Relaxed structures: Cmcm SnSe(010) on Pm-3m BaSnO3(100)

5 cells of SnSe(010) on 5 of BaSnO3(100), with [20-1] along [012]; the film is strained by −2.5% and −3.1% in the plane and +1.5% along its normal. The learned potential PET-MAD placed the film on the substrate, for up to three pairs of terminations. DFT then relaxed up to 6 Å on each side of the interface, with the rest of the substrate held and the rest of the film rigid, and the same atoms of each slab alone.

The interface (25 Ba, 75 O, 40 Se and 65 Sn atoms), relaxed in r2SCAN+rVV10:
205
Lattice="4.1233 8.2465 0 -8.2465 4.1233 0 0 0 56" pbc="T T F"
O -2.065 2.06 6.788
O -6.188 6.183 6.788
O -2.065 6.183 6.788
O 2.059 6.183 6.788
O -2.065 10.307 6.788
Ba -8.245 4.122 6.912
Ba -4.122 4.122 6.912
Ba 0.001 4.122 6.912
Ba -4.122 8.245 6.912
Ba 0.001 8.245 6.912
Sn -2.063 2.059 8.827
O 0 2.06 8.848
O -6.184 4.122 8.848
O -2.061 4.122 8.848
Sn -6.186 6.183 8.827
O -4.123 6.183 8.848
Sn -2.063 6.183 8.827
O 0 6.183 8.848
Sn 2.061 6.183 8.827
O -6.184 8.245 8.848
O -2.061 8.245 8.848
O 2.062 8.245 8.848
O -4.123 10.307 8.848
Sn -2.063 10.306 8.827
O 0 10.307 8.848
O -2.063 2.062 10.898
Ba -4.126 4.12 10.927
Ba -0.003 4.12 10.927
O -6.186 6.185 10.898
O -2.063 6.185 10.898
O 2.061 6.185 10.898
Ba -4.126 8.244 10.927
Ba -0.002 8.244 10.927
Ba 4.121 8.244 10.927
O -2.063 10.309 10.898
O -4.123 2.062 12.961
Sn -2.062 2.062 12.961
O 0 2.062 12.961
O -6.185 4.123 12.961
O -2.062 4.123 12.961
O 2.062 4.123 12.961
Sn -6.185 6.185 12.961
O -4.123 6.185 12.961
Sn -2.062 6.185 12.961
O 0 6.185 12.961
Sn 2.062 6.185 12.961
O -2.062 8.247 12.961
O 2.062 8.246 12.961
O -4.123 10.308 12.961
Sn -2.062 10.308 12.961
Ba 0 0 15.023
O -2.062 2.062 15.023
Ba -4.123 4.123 15.023
Ba 0 4.123 15.023
O -6.185 6.185 15.023
O -2.062 6.185 15.023
O 2.062 6.185 15.023
Ba -4.123 8.246 15.023
Ba 0 8.246 15.023
O -2.062 10.308 15.023
O -4.123 2.062 17.084
Sn -2.062 2.062 17.084
O 0 2.062 17.084
O -6.185 4.123 17.084
O -2.062 4.123 17.084
O 2.062 4.123 17.084
Sn -6.185 6.185 17.084
O -4.123 6.185 17.084
Sn -2.062 6.185 17.084
O 0 6.185 17.084
Sn 2.062 6.185 17.084
O -2.062 8.247 17.084
O 2.062 8.246 17.084
O -4.123 10.308 17.084
Sn -2.062 10.308 17.084
Ba 0 0 19.146
O -2.062 2.062 19.146
Ba -4.123 4.123 19.146
Ba 0 4.123 19.146
O -6.185 6.185 19.146
O -2.062 6.185 19.146
O 2.062 6.185 19.146
Ba -4.123 8.246 19.146
Ba 0 8.246 19.146
O -2.062 10.308 19.146
O -6.168 8.254 21.143
O -4.122 2.066 21.169
Sn -2.064 2.058 21.206
O -0.003 2.068 21.224
O -2.04 4.122 21.226
Sn -6.182 6.205 21.22
O -4.12 6.159 21.211
Sn -2.06 6.185 21.194
O 0.002 6.194 21.189
Sn 2.061 6.17 21.208
O -2.079 8.247 21.178
O 2.06 8.23 21.234
O -4.125 10.323 21.242
Sn -2.06 10.312 21.206
O -6.201 4.137 21.268
Ba -4.087 8.243 23.247
Ba 0 8.242 23.2
Ba 0.003 0.027 23.268
O -2.123 2.021 23.274
Ba -4.124 4.126 23.26
Ba -0.035 4.119 23.257
O 1.975 6.037 23.306
O -2.02 6.241 23.253
O -6.171 6.398 23.284
O -1.966 10.214 23.262
O -6.136 4.14 25.048
O 0.058 2.102 25.14
O -4.132 10.296 25.099
O -2.112 4.133 25.198
O -4.162 6.276 25.192
Sn -1.993 2.097 25.337
Sn -2.14 6.137 25.296
Sn -2.098 10.38 25.312
Sn -6.181 6.143 25.369
Sn 2.117 6.172 25.35
O 1.869 8.218 25.384
O -0.002 6.309 25.471
O -1.89 8.21 25.468
O -0.008 10.101 25.514
O -6.14 8.312 26.038
Sn -0.058 8.194 26.737
Se -6.277 5.674 28.146
Sn -1.154 2.017 28.235
Sn -3.432 5.121 28.172
Sn -5.955 8.356 28.208
Sn -2.818 10.812 28.177
Se 2.687 6.918 28.266
Se -0.452 4.66 28.426
Se -3.219 8.138 28.479
Se -3.851 2.477 28.674
Se -0.203 7.666 30.798
Se -2.648 11.051 30.826
Se -0.949 1.761 30.904
Se -3.488 5.296 30.883
Se -5.994 8.407 31.043
Sn -0.616 4.857 31.179
Sn 2.476 7.2 31.193
Sn -3.132 8.062 31.231
Sn -4.007 2.215 31.35
Sn -6.429 5.588 31.411
Sn 0.679 3.112 34.137
Sn -5.093 3.937 34.137
Sn -1.795 6.411 34.137
Sn 1.504 8.885 34.137
Sn -4.269 9.709 34.137
Se -2.198 3.531 34.476
Se -7.97 4.355 34.476
Se 1.101 6.005 34.476
Se -4.672 6.829 34.476
Se -1.373 9.303 34.476
Se 0.69 3.122 36.88
Se -5.082 3.946 36.88
Se -1.784 6.42 36.88
Se 1.515 8.894 36.88
Se -4.258 9.719 36.88
Sn -2.199 3.524 37.219
Sn -7.972 4.348 37.219
Sn 1.099 5.998 37.219
Sn -4.673 6.822 37.219
Sn -1.375 9.296 37.219
Sn -0.97 1.875 40.096
Sn -3.444 5.174 40.096
Sn -0.145 7.648 40.096
Sn -5.918 8.472 40.096
Sn -2.619 10.946 40.096
Se -3.847 2.294 40.434
Se -0.549 4.768 40.434
Se -6.321 5.592 40.434
Se 2.75 7.242 40.434
Se -3.022 8.066 40.434
Se -0.959 1.885 42.838
Se -3.433 5.183 42.838
Se -0.134 7.657 42.838
Se -5.907 8.482 42.838
Se -2.608 10.956 42.838
Sn -3.849 2.287 43.178
Sn -0.55 4.761 43.178
Sn -6.323 5.585 43.178
Sn 2.748 7.235 43.178
Sn -3.024 8.059 43.178
Sn 0.619 3.088 46.084
Sn -5.154 3.913 46.084
Sn -1.855 6.387 46.084
Sn 1.444 8.861 46.084
Sn -4.329 9.685 46.084
Se -2.223 3.526 46.429
Se -7.995 4.35 46.429
Se 1.076 6 46.429
Se -4.697 6.824 46.429
Se -1.398 9.298 46.429
Se 0.673 3.115 48.809
Se -5.099 3.939 48.809
Se -1.801 6.413 48.809
Se 1.498 8.887 48.809
Se -4.275 9.712 48.809
Sn -2.228 3.512 49.156
Sn -8.001 4.337 49.156
Sn 1.07 5.986 49.156
Sn -4.702 6.811 49.156
Sn -1.404 9.285 49.156

The strained slab of Cmcm SnSe(010) alone (40 Se and 40 Sn atoms), relaxed in r2SCAN+rVV10:
80
Lattice="4.1233 8.2465 0 -8.2465 4.1233 0 0 0 34.56" pbc="T T F"
Sn -0.938 1.908 6.823
Sn -3.411 5.208 6.824
Sn -0.113 7.682 6.824
Sn -5.885 8.506 6.824
Sn -2.587 10.98 6.824
Se -3.807 2.307 7.232
Se -0.507 4.781 7.232
Se -6.28 5.606 7.232
Se 2.79 7.255 7.231
Se -2.982 8.079 7.231
Se -0.927 1.898 9.541
Se -3.4 5.197 9.541
Se -0.102 7.671 9.542
Se -5.874 8.495 9.541
Se -2.576 10.97 9.541
Sn -3.807 2.301 9.954
Sn -0.507 4.775 9.954
Sn -6.28 5.6 9.954
Sn 2.791 7.249 9.953
Sn -2.981 8.074 9.953
Sn 0.733 3.097 12.774
Sn -5.04 3.922 12.774
Sn -1.742 6.396 12.774
Sn 1.557 8.87 12.774
Sn -4.215 9.695 12.774
Se -2.145 3.516 13.113
Se -7.917 4.341 13.113
Se 1.154 5.99 13.113
Se -4.619 6.815 13.113
Se -1.32 9.289 13.113
Se 0.743 3.107 15.516
Se -5.029 3.932 15.516
Se -1.731 6.406 15.516
Se 1.568 8.88 15.516
Se -4.205 9.704 15.516
Sn -2.146 3.509 15.856
Sn -7.919 4.334 15.856
Sn 1.152 5.983 15.856
Sn -4.62 6.808 15.856
Sn -1.322 9.282 15.856
Sn -0.917 1.86 18.732
Sn -3.391 5.159 18.732
Sn -0.092 7.633 18.732
Sn -5.865 8.458 18.732
Sn -2.566 10.932 18.732
Se -3.794 2.279 19.071
Se -0.495 4.753 19.071
Se -6.268 5.578 19.071
Se 2.803 7.227 19.071
Se -2.969 8.052 19.071
Se -0.906 1.87 21.474
Se -3.38 5.169 21.474
Se -0.081 7.643 21.474
Se -5.854 8.467 21.474
Se -2.555 10.941 21.474
Sn -3.796 2.272 21.814
Sn -0.497 4.746 21.814
Sn -6.27 5.571 21.814
Sn 2.802 7.22 21.814
Sn -2.971 8.045 21.814
Sn 0.672 3.073 24.721
Sn -5.101 3.898 24.721
Sn -1.802 6.372 24.721
Sn 1.497 8.846 24.721
Sn -4.276 9.671 24.721
Se -2.17 3.511 25.066
Se -7.942 4.336 25.066
Se 1.129 5.985 25.066
Se -4.644 6.81 25.066
Se -1.345 9.284 25.066
Se 0.726 3.1 27.445
Se -5.046 3.925 27.445
Se -1.748 6.399 27.445
Se 1.551 8.873 27.445
Se -4.222 9.697 27.445
Sn -2.175 3.498 27.793
Sn -7.948 4.322 27.793
Sn 1.123 5.971 27.793
Sn -4.649 6.796 27.793
Sn -1.351 9.27 27.793

The interface (25 Ba, 75 O, 40 Se and 65 Sn atoms), relaxed in r2SCAN+rVV10:
205
Lattice="4.1233 8.2465 0 -8.2465 4.1233 0 0 0 56" pbc="T T F"
O -0.001 2.059 6.742
O -6.182 4.122 6.742
O -2.059 4.122 6.742
O -4.124 6.182 6.742
O -0.001 6.182 6.742
O -6.182 8.245 6.742
O -2.059 8.245 6.742
O 2.064 8.245 6.742
O -4.124 10.306 6.742
O -0.001 10.306 6.742
Sn -2.063 2.06 6.761
Sn -6.187 6.184 6.761
Sn -2.063 6.184 6.761
Sn 2.06 6.184 6.761
Sn -2.063 10.307 6.761
Ba -4.125 4.12 8.734
Ba -0.002 4.12 8.734
Ba -4.125 8.243 8.734
Ba -0.002 8.243 8.734
Ba 4.122 8.243 8.734
O -2.062 2.061 8.787
O -6.185 6.184 8.787
O -2.062 6.184 8.787
O 2.062 6.184 8.787
O -2.062 10.307 8.787
O -4.123 2.061 10.843
Sn -2.061 2.06 10.849
O 0.001 2.061 10.843
O -6.183 4.122 10.844
O -2.059 4.122 10.844
Sn -6.184 6.183 10.849
O -4.123 6.184 10.843
Sn -2.061 6.183 10.849
O 0.001 6.184 10.843
Sn 2.062 6.183 10.849
O -6.183 8.245 10.844
O -2.059 8.245 10.844
O 2.064 8.245 10.844
O -4.122 10.308 10.843
Sn -2.061 10.306 10.849
Ba 0 0 12.904
O -2.062 2.062 12.904
Ba -4.123 4.123 12.904
Ba 0 4.123 12.904
O -6.185 6.185 12.904
O -2.062 6.185 12.904
O 2.062 6.185 12.904
Ba -4.123 8.246 12.904
Ba 0 8.246 12.904
O -2.062 10.308 12.904
O -4.123 2.062 14.965
Sn -2.062 2.062 14.965
O 0 2.062 14.965
O -6.185 4.123 14.965
O -2.062 4.123 14.965
O 2.062 4.123 14.965
Sn -6.185 6.185 14.965
O -4.123 6.185 14.965
Sn -2.062 6.185 14.965
O 0 6.185 14.965
Sn 2.062 6.185 14.965
O -2.062 8.247 14.965
O 2.062 8.246 14.965
O -4.123 10.308 14.965
Sn -2.062 10.308 14.965
Ba 0 0 17.027
O -2.062 2.062 17.027
Ba -4.123 4.123 17.027
Ba 0 4.123 17.027
O -6.185 6.185 17.027
O -2.062 6.185 17.027
O 2.062 6.185 17.027
Ba -4.123 8.246 17.027
Ba 0 8.246 17.027
O -2.062 10.308 17.027
O -4.123 2.062 19.089
Sn -2.062 2.062 19.089
O 0 2.062 19.089
O -6.185 4.123 19.089
O -2.062 4.123 19.089
O 2.062 4.123 19.089
Sn -6.185 6.185 19.089
O -4.123 6.185 19.089
Sn -2.062 6.185 19.089
O 0 6.185 19.089
Sn 2.062 6.185 19.089
O -2.062 8.247 19.089
O 2.062 8.246 19.089
O -4.123 10.308 19.089
Sn -2.062 10.308 19.089
Ba -4.122 4.118 21.125
Ba 0 4.125 21.114
O -6.218 6.211 21.14
O -2.022 6.16 21.144
Ba 0 8.244 21.122
Ba 4.12 8.247 21.12
Ba -4.124 8.253 21.126
O -2.059 10.309 21.147
O -2.067 2.027 21.161
O 2.06 6.218 21.161
O -6.188 4.119 23.138
O -4.122 6.186 23.112
O -2.054 8.253 23.138
O -4.096 2.057 23.247
Sn -2.067 2.058 23.245
O -0.025 2.056 23.217
O -2.055 4.104 23.215
O 2.049 4.144 23.215
Sn -6.18 6.191 23.192
Sn -2.064 6.182 23.201
O 0.026 6.192 23.242
O -4.151 10.313 23.231
Sn -2.063 10.309 23.21
Sn 2.065 6.185 23.25
O 2.059 8.243 23.346
Ba -0.015 4.097 25.098
Ba -8.163 4.124 25.161
Ba -4.209 4.197 25.179
O -6.157 6.144 25.186
O -2.094 6.23 25.199
Ba -4.046 8.191 25.181
Ba -0.092 8.267 25.172
O -2.064 10.309 25.213
O -2.019 2.119 25.411
O 2.063 6.115 25.425
Sn -1.947 2.611 27.625
Sn 1.637 5.683 27.575
Se 0.841 2.493 28.275
Sn -4.362 6.155 28.336
Se 1.709 8.282 28.414
Sn -1.263 8.589 28.444
Se -4.843 3.311 28.547
Se -1.572 5.79 28.501
Se -4.097 9.125 28.506
Sn -3.433 12 28.51
Sn 0.833 2.636 31.037
Se -2.004 2.858 31.015
Se 1.292 5.413 30.97
Se -4.504 6.211 30.986
Se -1.2 8.687 31.074
Se -3.67 11.979 31.124
Sn -1.535 5.678 31.207
Sn -4.733 3.295 31.327
Sn 1.718 8.271 31.309
Sn -4.201 9.113 31.355
Sn -0.4 4.113 34.156
Sn -6.173 4.938 34.156
Sn 2.898 6.587 34.156
Sn -2.874 7.412 34.156
Sn 0.424 9.886 34.156
Se -0.804 1.233 34.495
Se -3.278 4.532 34.495
Se 0.021 7.006 34.495
Se -5.752 7.831 34.495
Se -2.453 10.305 34.495
Se -0.39 4.123 36.899
Se -6.162 4.948 36.899
Se 2.909 6.597 36.899
Se -2.864 7.422 36.899
Se 0.435 9.896 36.899
Sn -0.805 1.227 37.238
Sn -3.279 4.525 37.238
Sn 0.019 6.999 37.238
Sn -5.753 7.824 37.238
Sn -2.455 10.298 37.238
Sn -2.05 2.876 40.115
Sn 1.249 5.35 40.115
Sn -4.524 6.175 40.115
Sn -1.225 8.649 40.115
Sn -3.699 11.948 40.115
Se 0.846 2.47 40.453
Se -4.927 3.295 40.453
Se -1.628 5.769 40.453
Se 1.67 8.243 40.453
Se -4.102 9.068 40.453
Se -2.039 2.886 42.857
Se 1.26 5.36 42.857
Se -4.513 6.185 42.857
Se -1.214 8.659 42.857
Se -3.688 11.957 42.857
Sn 0.844 2.464 43.197
Sn -4.929 3.288 43.197
Sn -1.63 5.762 43.197
Sn 1.669 8.236 43.197
Sn -4.104 9.061 43.197
Sn -0.461 4.089 46.104
Sn -6.233 4.914 46.104
Sn 2.838 6.563 46.104
Sn -2.935 7.388 46.104
Sn 0.364 9.862 46.104
Se -0.829 1.229 46.449
Se -3.303 4.527 46.449
Se -0.004 7.001 46.449
Se -5.777 7.826 46.449
Se -2.478 10.3 46.449
Se -0.407 4.116 48.828
Se -6.179 4.941 48.828
Se 2.892 6.59 48.828
Se -2.881 7.415 48.828
Se 0.418 9.889 48.828
Sn -0.834 1.215 49.175
Sn -3.308 4.513 49.175
Sn -0.01 6.987 49.175
Sn -5.782 7.812 49.175
Sn -2.484 10.286 49.175
